Relaxed structures from a DFT study of these cases:
- Au (Fm-3m)
- pseudomorphic Au on TiN(111), with a full layer of O in the places of the next N

They can include metastable forms and reference structures, such as a clean host or a free molecule. Learned potentials proposed many of the starting structures, and made any amorphous part.

Whole layers (AuN3O2Ti4), relaxed in r2SCAN+rVV10 with the first 4 atoms held:
10
Lattice="2.5869 -1.4935 0 0 2.9871 0 0 0 31.2" pbc="T T F"
O 0 0 2
Ti 1.725 0 2.95
N 0.862 1.494 4.17
Ti 0 0 5.389
N 1.725 0 6.607
Ti 0.862 1.494 7.813
N 0 0 9.055
Ti 1.725 0 10.294
O 0.862 1.494 11.227
Au 0.862 1.494 14.179

Whole layers (AuN3O2Ti4), relaxed in PBEsol with the first 4 atoms held:
10
Lattice="2.5869 -1.4935 0 0 2.9871 0 0 0 31.2" pbc="T T F"
O 0 0 2
Ti 1.725 0 2.95
N 0.862 1.494 4.17
Ti 0 0 5.389
N 1.725 0 6.592
Ti 0.862 1.494 7.789
N 0 0 9.02
Ti 1.725 0 10.25
O 0.862 1.494 11.179
Au 1.725 0 14.297

Whole layers (AuN3O2Ti4), relaxed in rev-vdW-DF2 with the first 4 atoms held:
10
Lattice="2.5869 -1.4935 0 0 2.9871 0 0 0 31.2" pbc="T T F"
O 0 0 2
Ti 1.725 0 2.95
N 0.862 1.494 4.17
Ti 0 0 5.389
N 1.725 0 6.61
Ti 0.862 1.494 7.821
N 0 0 9.063
Ti 1.725 0 10.306
O 0.862 1.494 11.248
Au 1.725 0 14.266

Whole layers (AuN3O2Ti4), relaxed in RPBE with the first 4 atoms held:
10
Lattice="2.5869 -1.4935 0 0 2.9871 0 0 0 31.2" pbc="T T F"
O 0 0 2
Ti 1.725 0 2.95
N 0.862 1.494 4.17
Ti 0 0 5.389
N 1.725 0 6.642
Ti 0.862 1.494 7.875
N 0 0 9.134
Ti 1.725 0 10.394
O 0.862 1.494 11.357
Au 1.725 0 16.192

Whole layers (AuN3O2Ti4), relaxed in r2SCAN+rVV10 with the first 4 atoms held:
10
Lattice="2.5869 -1.4935 0 0 2.9871 0 0 0 31.2" pbc="T T F"
O 0 0 2
Ti 1.725 0 2.95
N 0.862 1.494 4.17
Ti 0 0 5.389
N 1.725 0 6.606
Ti 0.862 1.494 7.813
N 0 0 9.055
Ti 1.725 0 10.295
O 0.862 1.494 11.223
Au 1.725 0 14.114

Whole layers (Au2N3O2Ti4), relaxed in r2SCAN+rVV10 with the first 4 atoms held:
11
Lattice="2.5869 -1.4935 0 0 2.9871 0 0 0 31.2" pbc="T T F"
O 0 0 2
Ti 1.725 0 2.95
N 0.862 1.494 4.17
Ti 0 0 5.389
N 1.725 0 6.608
Ti 0.863 1.492 7.816
N 0 0 9.055
Ti 1.722 0.004 10.29
O 0.863 1.493 11.235
Au 2.156 -0.747 14.07
Au 1.295 0.743 16.403

Whole layers (Au2N3O2Ti4), relaxed in r2SCAN+rVV10 with the first 4 atoms held:
11
Lattice="2.5869 -1.4935 0 0 2.9871 0 0 0 31.2" pbc="T T F"
O 0 0 2
Ti 1.725 0 2.95
N 0.862 1.494 4.17
Ti 0 0 5.389
N 1.725 0 6.61
Ti 0.862 1.494 7.825
N 0 0 9.057
Ti 1.725 0 10.274
O 0.862 1.494 11.267
Au 0.862 1.494 13.787
Au 1.725 0 16.091

Whole layers (Au2N3O2Ti4), relaxed in PBEsol with the first 4 atoms held:
11
Lattice="2.5869 -1.4935 0 0 2.9871 0 0 0 31.2" pbc="T T F"
O 0 0 2
Ti 1.725 0 2.95
N 0.862 1.494 4.17
Ti 0 0 5.389
N 1.724 0 6.597
Ti 0.862 1.494 7.806
N 0 0 9.023
Ti 1.724 0 10.223
O 0.862 1.494 11.238
Au 0.862 1.494 13.638
Au 0 0 15.899

Whole layers (Au2N3O2Ti4), relaxed in rev-vdW-DF2 with the first 4 atoms held:
11
Lattice="2.5869 -1.4935 0 0 2.9871 0 0 0 31.2" pbc="T T F"
O 0 0 2
Ti 1.725 0 2.95
N 0.862 1.494 4.17
Ti 0 0 5.389
N 1.725 0 6.614
Ti 0.862 1.493 7.831
N 0 0 9.064
Ti 1.725 0 10.288
O 0.863 1.493 11.287
Au 0.862 1.494 13.877
Au 0 2.987 16.228

Whole layers (Au2N3O2Ti4), relaxed in RPBE with the first 4 atoms held:
11
Lattice="2.5869 -1.4935 0 0 2.9871 0 0 0 31.2" pbc="T T F"
O 0 0 2
Ti 1.725 0 2.95
N 0.862 1.494 4.17
Ti 0 0 5.389
N 1.725 0 6.642
Ti 0.862 1.493 7.875
N 0 0 9.134
Ti 1.724 0 10.394
O 0.862 1.493 11.357
Au 0.492 1.966 16.157
Au 2.216 -1.02 18.644

Whole layers (Au2N3O2Ti4), relaxed in r2SCAN+rVV10 with the first 4 atoms held:
11
Lattice="2.5869 -1.4935 0 0 2.9871 0 0 0 31.2" pbc="T T F"
O 0 0 2
Ti 1.725 0 2.95
N 0.862 1.494 4.17
Ti 0 0 5.389
N 1.725 0 6.61
Ti 0.862 1.494 7.825
N 0 0 9.057
Ti 1.725 0 10.274
O 0.862 1.494 11.267
Au 0.863 1.495 13.782
Au 0 0.002 16.084

Whole layers (Au3N3O2Ti4), relaxed in r2SCAN+rVV10 with the first 4 atoms held:
12
Lattice="2.5869 -1.4935 0 0 2.9871 0 0 0 31.2" pbc="T T F"
O 0 0 2
Ti 1.725 0 2.95
N 0.862 1.494 4.17
Ti 0 0 5.389
N 1.724 0 6.611
Ti 0.862 1.494 7.829
N 0 0 9.059
Ti 1.724 0 10.269
O 0.862 1.493 11.275
Au 0.864 1.493 13.716
Au 1.728 -0.001 15.979
Au 0.865 1.493 18.273

Whole layers (Au3N3O2Ti4), relaxed in r2SCAN+rVV10 with the first 4 atoms held:
12
Lattice="2.5869 -1.4935 0 0 2.9871 0 0 0 31.2" pbc="T T F"
O 0 0 2
Ti 1.725 0 2.95
N 0.862 1.494 4.17
Ti 0 0 5.389
N 1.725 0 6.611
Ti 0.862 1.494 7.829
N 0 0 9.059
Ti 1.724 0 10.268
O 0.862 1.493 11.276
Au 0.861 1.495 13.713
Au 1.724 0 15.962
Au 0 2.986 18.24

Whole layers (Au3N3O2Ti4), relaxed in r2SCAN+rVV10 with the first 4 atoms held:
12
Lattice="2.5869 -1.4935 0 0 2.9871 0 0 0 31.2" pbc="T T F"
O 0 0 2
Ti 1.725 0 2.95
N 0.862 1.494 4.17
Ti 0 0 5.389
N 1.725 0 6.61
Ti 0.863 1.493 7.828
N 0.001 0 9.059
Ti 1.725 0 10.268
O 0.863 1.494 11.275
Au 0.866 1.493 13.708
Au 0.005 0 15.969
Au 0.867 1.493 18.263

Whole layers (Au3N3O2Ti4), relaxed in PBEsol with the first 4 atoms held:
12
Lattice="2.5869 -1.4935 0 0 2.9871 0 0 0 31.2" pbc="T T F"
O 0 0 2
Ti 1.725 0 2.95
N 0.862 1.494 4.17
Ti 0 0 5.389
N 1.725 0 6.596
Ti 0.863 1.493 7.806
N 0 2.986 9.025
Ti 1.725 -0.001 10.221
O 0.863 1.492 11.238
Au 0.866 1.483 13.617
Au 0.005 2.975 15.846
Au 1.73 -0.013 18.097

Whole layers (Au3N3O2Ti4), relaxed in rev-vdW-DF2 with the first 4 atoms held:
12
Lattice="2.5869 -1.4935 0 0 2.9871 0 0 0 31.2" pbc="T T F"
O 0 0 2
Ti 1.725 0 2.95
N 0.862 1.494 4.17
Ti 0 0 5.389
N 1.725 -0.001 6.615
Ti 0.863 1.492 7.835
N 0.001 2.985 9.066
Ti 1.726 -0.002 10.282
O 0.864 1.491 11.296
Au 0.873 1.479 13.793
Au 0.013 2.968 16.087
Au 1.739 -0.021 18.41

Whole layers (Au3N3O2Ti4), relaxed in RPBE with the first 4 atoms held:
12
Lattice="2.5869 -1.4935 0 0 2.9871 0 0 0 31.2" pbc="T T F"
O 0 0 2
Ti 1.725 0 2.95
N 0.862 1.494 4.17
Ti 0 0 5.389
N 1.725 0 6.642
Ti 0.862 1.494 7.875
N 0 0 9.134
Ti 1.724 0 10.394
O 0.862 1.493 11.358
Au 0.833 1.415 16.1
Au 2.558 1.415 18.528
Au 1.696 -0.079 20.958

Whole layers (Au3N3O2Ti4), relaxed in r2SCAN+rVV10 with the first 4 atoms held:
12
Lattice="2.5869 -1.4935 0 0 2.9871 0 0 0 31.2" pbc="T T F"
O 0 0 2
Ti 1.725 0 2.95
N 0.862 1.494 4.17
Ti 0 0 5.389
N 1.725 0 6.611
Ti 0.863 1.494 7.829
N 0 0 9.059
Ti 1.725 0 10.268
O 0.863 1.494 11.275
Au 0.866 1.494 13.709
Au 0.004 0 15.958
Au 1.728 0 18.237
